Relaxed structures: C2/m Ga4GeO8(20-1) on P63mc PbI2(0001) [4H polytype]

3 cells of Ga4GeO8(20-1) on 4 of PbI2(0001), with [1-32] along [11-20]; the film is strained by +2.6% and +1.3% in the plane and −1.9% along its normal. The learned potential PET-MAD placed the film on the substrate, for up to three pairs of terminations. DFT then relaxed up to 6 Å on each side of the interface, with the rest of the substrate held and the rest of the film rigid, and the same atoms of each slab alone.

The strained slab of C2/m Ga4GeO8(20-1) alone (36 Ga, 9 Ge and 72 O atoms), relaxed in r2SCAN+rVV10:
117
Lattice="9.1394 0 0 -4.5697 7.915 0 0 0 32" pbc="T T F"
O 3.25 1.635 6.885
O 4.773 4.274 6.885
O -2.843 6.912 6.885
Ga 2.351 0.395 7.737
Ga 3.875 3.033 7.737
Ga 5.398 5.672 7.738
O 0.978 1.188 8.849
O 2.502 3.826 8.849
O 4.025 6.465 8.849
O 5.189 2.274 9.036
O -2.427 4.912 9.036
O -0.904 7.551 9.036
O 7.37 1.014 9.22
O -0.247 3.653 9.22
O 1.277 6.291 9.221
Ga 5.56 0.301 9.27
Ga 7.083 2.939 9.27
Ga -0.533 5.578 9.27
Ge 8.919 0.121 9.905
Ge 1.303 2.76 9.904
Ge 2.826 5.398 9.905
O 2.797 1.898 10.677
O 4.321 4.536 10.677
O -3.296 7.175 10.677
Ga 3.018 0.012 10.941
Ga 4.542 2.65 10.941
Ga 6.065 5.289 10.941
O 5.066 0.584 11.111
O 0.067 1.71 11.068
O 6.589 3.223 11.112
O 1.59 4.348 11.068
O -1.027 5.861 11.112
O 3.113 6.986 11.068
Ga -1.212 2.439 12.18
Ga 0.311 5.077 12.18
Ga 1.835 7.715 12.18
O 2.919 0.078 12.874
O 4.442 2.716 12.874
O 5.965 5.355 12.874
O 7.109 1.152 13.176
O -0.508 3.791 13.176
O 1.015 6.429 13.176
Ga 3.604 1.446 13.88
Ga 5.128 4.085 13.88
Ga -2.489 6.723 13.88
O 2.227 2.237 14.848
O 3.75 4.876 14.848
O -3.866 7.514 14.848
O 4.913 0.663 14.982
O 6.437 3.302 14.982
O -1.179 5.94 14.982
Ga 6.9 1.278 15.091
Ga -0.717 3.916 15.091
Ga 0.807 6.554 15.091
O -0.464 2.012 15.395
O 1.059 4.65 15.395
O 2.582 7.289 15.395
Ge 1.062 1.138 16.002
Ge 2.585 3.776 16.002
Ge 4.108 6.415 16.002
O 2.584 0.254 16.6
O 4.107 2.892 16.6
O 5.631 5.53 16.6
Ga 4.359 0.988 16.91
Ga 5.882 3.626 16.91
Ga -1.734 6.265 16.91
O 6.346 1.606 17.018
O -1.27 4.245 17.018
O 0.253 6.883 17.018
O 9.042 0.041 17.157
O 1.426 2.679 17.157
O 2.949 5.318 17.157
Ga 7.659 0.829 18.12
Ga 0.043 3.467 18.12
Ga 1.566 6.106 18.12
O 4.156 1.122 18.825
O 5.68 3.761 18.825
O -1.937 6.399 18.825
O -0.793 2.196 19.127
O 0.73 4.835 19.127
O 2.253 7.473 19.127
Ga 4.87 2.468 19.824
Ga -2.746 5.107 19.824
Ga -1.223 7.745 19.824
O 2.071 0.56 20.945
O 6.204 1.687 20.894
O 3.594 3.198 20.945
O -1.412 4.325 20.894
O 5.118 5.836 20.945
O 0.111 6.963 20.894
Ga -0.89 2.26 21.063
Ga 0.633 4.898 21.063
Ga 2.156 7.536 21.063
O 8.473 0.372 21.331
O 0.857 3.011 21.331
O 2.38 5.649 21.331
Ge 2.351 2.15 22.105
Ge 3.874 4.788 22.105
Ge -3.742 7.426 22.105
Ga 5.711 1.972 22.737
Ga -1.905 4.611 22.737
Ga -0.382 7.249 22.737
O 3.899 1.261 22.805
O 5.423 3.899 22.805
O -2.194 6.537 22.805
O 7.603 2.637 22.969
O -0.014 5.275 22.969
O 1.51 7.914 22.969
O 1.156 1.082 23.162
O 2.679 3.72 23.162
O 4.202 6.358 23.162
Ga -0.219 1.879 24.269
Ga 1.304 4.517 24.269
Ga 2.827 7.155 24.269
O 8.017 0.641 25.123
O 0.4 3.28 25.123
O 1.924 5.918 25.123
